Relaxed surfaces of AuCsSn2 (Fd-3m)

Miller indices refer to the conventional cell with roughly a = 13.5 Å. A slab's termination, or an adsorbate's site, needn't be the most stable one. Unless it was free, the lattice is the bulk crystal's, which may come from another functional.

A (100) slab (8 Au, 8 Cs and 16 Sn atoms), relaxed in r2SCAN:
32
Lattice="9.2098 0 0 0 9.2098 0 0 0 27.1648" pbc="T T F"
Sn 0.933 0 7.95
Sn 3.672 0 7.95
Cs 6.907 2.391 8.367
Cs 6.907 6.819 8.367
Au 2.302 2.194 9.052
Au 2.302 7.016 9.052
Sn 0.778 4.605 9.282
Sn 3.827 4.605 9.282
Cs 0.032 0 11.716
Cs 4.573 0 11.716
Sn 2.302 3.079 11.681
Sn 2.302 6.131 11.681
Au 4.636 4.605 12.013
Au 9.179 4.605 12.013
Sn 6.907 3.015 12.42
Sn 6.907 6.195 12.42
Sn 5.318 4.605 14.745
Sn 8.497 4.605 14.745
Au 6.907 2.334 15.152
Au 6.907 6.876 15.152
Cs 2.302 2.271 15.448
Cs 2.302 6.939 15.448
Sn 5.381 0 15.484
Sn 8.433 0 15.484
Sn 6.907 1.525 17.883
Sn 6.907 7.685 17.883
Au 0.108 0 18.113
Au 4.497 0 18.113
Cs 4.694 4.605 18.798
Cs 9.121 4.605 18.798
Sn 2.302 1.369 19.214
Sn 2.302 7.841 19.214

A (100) slab (8 Au, 8 Cs and 16 Sn atoms), relaxed in r2SCAN with the first 8 atoms held:
32
Lattice="9.2098 0 0 0 9.2098 0 0 0 29.4046" pbc="T T F"
Sn 5.324 4.605 14.194
Sn 8.491 4.605 14.194
Cs 2.302 2.302 14.702
Au 6.907 2.302 14.702
Cs 2.302 6.907 14.702
Au 6.907 6.907 14.702
Sn 5.324 0 15.21
Sn 8.491 0 15.21
Cs 6.907 3.372 8.076
Au 2.302 3.386 8.396
Sn 0.659 5.502 8.827
Sn 3.946 5.502 8.827
Sn 2.302 3.159 11.029
Sn 2.302 6.287 11.112
Cs 4.699 0.027 11.207
Cs 9.116 0.027 11.207
Au 4.626 4.616 11.44
Au 9.189 4.616 11.44
Sn 6.907 6.207 11.932
Sn 6.907 3.035 11.952
Sn 6.907 1.602 17.473
Sn 6.907 7.64 17.452
Au 4.626 0.012 17.964
Au 9.189 0.012 17.964
Cs 4.699 4.632 18.198
Cs 9.116 4.632 18.198
Sn 2.302 1.682 18.293
Sn 2.302 7.764 18.376
Sn 0.659 0.897 20.578
Sn 3.946 0.897 20.578
Au 2.302 7.991 21.009
Cs 6.907 7.976 21.329

A (110) slab (12 Au, 12 Cs and 24 Sn atoms), relaxed in r2SCAN with the first 16 atoms held:
48
Lattice="9.2098 0 0 0 13.0246 0 0 0 29.476" pbc="T T F"
Au 2.302 3.256 12.795
Cs 6.907 3.256 12.795
Cs 2.302 9.768 12.795
Au 6.907 9.768 12.795
Sn 2.302 6.004 13.514
Sn 6.907 7.02 13.514
Cs 0 0 15.097
Cs 4.605 0 15.097
Sn 0.719 3.764 15.097
Sn 3.886 3.764 15.097
Au 0 6.512 15.097
Au 4.605 6.512 15.097
Sn 5.324 9.26 15.097
Sn 8.491 9.26 15.097
Sn 2.302 6.004 16.681
Sn 6.907 7.02 16.681
Cs 6.907 2.945 7.852
Cs 2.302 10.079 7.852
Au 2.302 4.57 8.709
Au 6.907 8.455 8.709
Sn 2.302 0.65 8.992
Sn 6.907 12.375 8.992
Sn 0.79 2.783 10.428
Sn 3.815 2.783 10.428
Sn 5.395 10.242 10.428
Sn 8.419 10.242 10.428
Cs 0 6.512 10.488
Cs 4.605 6.512 10.488
Au 0 0 10.616
Au 4.605 0 10.616
Sn 2.302 0.496 12.159
Sn 6.907 12.529 12.159
Au 2.302 3.286 17.403
Au 6.907 9.739 17.403
Cs 6.907 3.182 17.632
Cs 2.302 9.843 17.632
Sn 2.302 0.58 18.016
Sn 6.907 12.444 18.016
Au 0 0 19.519
Au 4.605 0 19.519
Cs 0 6.512 19.693
Cs 4.605 6.512 19.693
Sn 0.822 2.687 19.827
Sn 3.783 2.687 19.827
Sn 5.427 10.337 19.827
Sn 8.388 10.337 19.827
Sn 2.302 0.381 21.171
Sn 6.907 12.644 21.171

A (210) slab (16 Au, 16 Cs and 32 Sn atoms), relaxed in r2SCAN with the first 20 atoms held:
64
Lattice="13.0246 0 0 -6.5123 14.562 0 0 0 28.1222" pbc="T T F"
Sn 9.26 5.143 12.104
Sn -0.508 13.333 12.559
Sn 6.004 8.51 12.651
Sn 9.26 2.138 13.106
Cs 0 1.456 13.333
Au 6.512 1.456 13.333
Cs -3.256 8.737 13.333
Au 3.256 8.737 13.333
Sn 3.764 0.774 13.56
Sn 0.508 8.964 14.015
Sn 7.02 4.141 14.107
Sn -2.748 12.331 14.562
Cs 3.256 4.369 14.789
Au 9.768 4.369 14.789
Au 0 11.65 14.789
Cs 6.512 11.65 14.789
Sn 2.748 10.968 15.016
Sn -0.508 4.596 15.471
Sn -0.508 14.335 15.564
Sn 2.748 7.963 16.018
Cs 9.045 5.071 8.024
Sn 6.845 12.065 8.316
Sn 10.47 1.038 8.437
Cs 6.546 0.065 8.92
Sn -3.901 13.845 9.162
Au 12.926 0.114 9.389
Sn -0.638 2.823 9.436
Au 3.82 7.427 9.44
Sn 6.502 7.59 9.687
Cs 3.274 2.987 9.985
Sn -3.812 10.969 9.987
Au 9.836 2.775 10.534
Cs -0.016 10.198 10.477
Au 6.534 10.252 10.508
Sn 3.819 9.766 10.758
Sn 7.045 3.117 11.081
Sn 7.111 12.855 11.37
Cs 3.335 13.333 11.592
Cs -0.046 5.831 11.839
Au 6.55 5.82 11.883
Sn 3.833 6.398 11.893
Au -3.208 13.071 11.881
Au 3.304 0.035 16.241
Sn -2.679 6.708 16.229
Au 0.037 7.286 16.239
Cs 6.466 7.275 16.283
Cs 3.335 14.335 16.53
Sn 0.599 0.251 16.753
Sn 0.533 9.988 17.041
Sn 10.332 3.34 17.364
Au 0.021 2.854 17.614
Cs 6.496 2.907 17.645
Au 3.323 10.33 17.588
Sn 2.7 2.137 18.135
Cs -3.239 10.119 18.137
Sn -0.01 5.516 18.435
Au 10.332 5.679 18.682
Sn 5.874 10.283 18.687
Au 6.414 12.992 18.733
Sn -3.901 13.822 18.96
Cs 0.033 13.041 19.202
Sn 3.957 12.067 19.685
Sn 0.333 1.041 19.806
Cs 2.533 8.035 20.098

A (111) slab (8 Au, 8 Cs and 16 Sn atoms), relaxed in r2SCAN with the first 12 atoms held:
32
Lattice="9.2098 0 0 -4.6049 7.9759 0 0 0 29.2462" pbc="T T F"
Au 0 0 11.95
Au 4.605 0 11.95
Au -2.302 3.988 11.95
Cs 2.302 3.988 11.95
Sn 6.907 1.329 12.95
Sn 2.302 0.499 13.536
Sn -0.719 5.732 13.536
Sn 5.324 5.732 13.536
Cs 0 2.659 15.71
Cs 4.605 2.659 15.71
Au -2.302 6.647 15.71
Cs 2.302 6.647 15.71
Au 6.907 1.329 8.113
Cs 2.302 1.237 8.16
Cs -0.08 5.363 8.16
Cs 4.684 5.363 8.16
Sn -0.744 2.229 10.324
Sn 5.349 2.229 10.324
Sn 2.302 7.506 10.324
Sn -2.302 6.647 10.937
Sn -2.302 4.812 17.888
Sn -3.891 7.564 17.888
Sn -0.714 7.564 17.888
Sn 2.302 3.988 18.429
Au 2.302 1.338 19.395
Au 0.008 5.313 19.395
Au 4.597 5.313 19.395
Cs 6.907 1.329 20.107
Sn -2.302 6.647 20.496
Sn 0.813 3.128 21.066
Sn 3.792 3.128 21.066
Sn 2.302 5.708 21.066
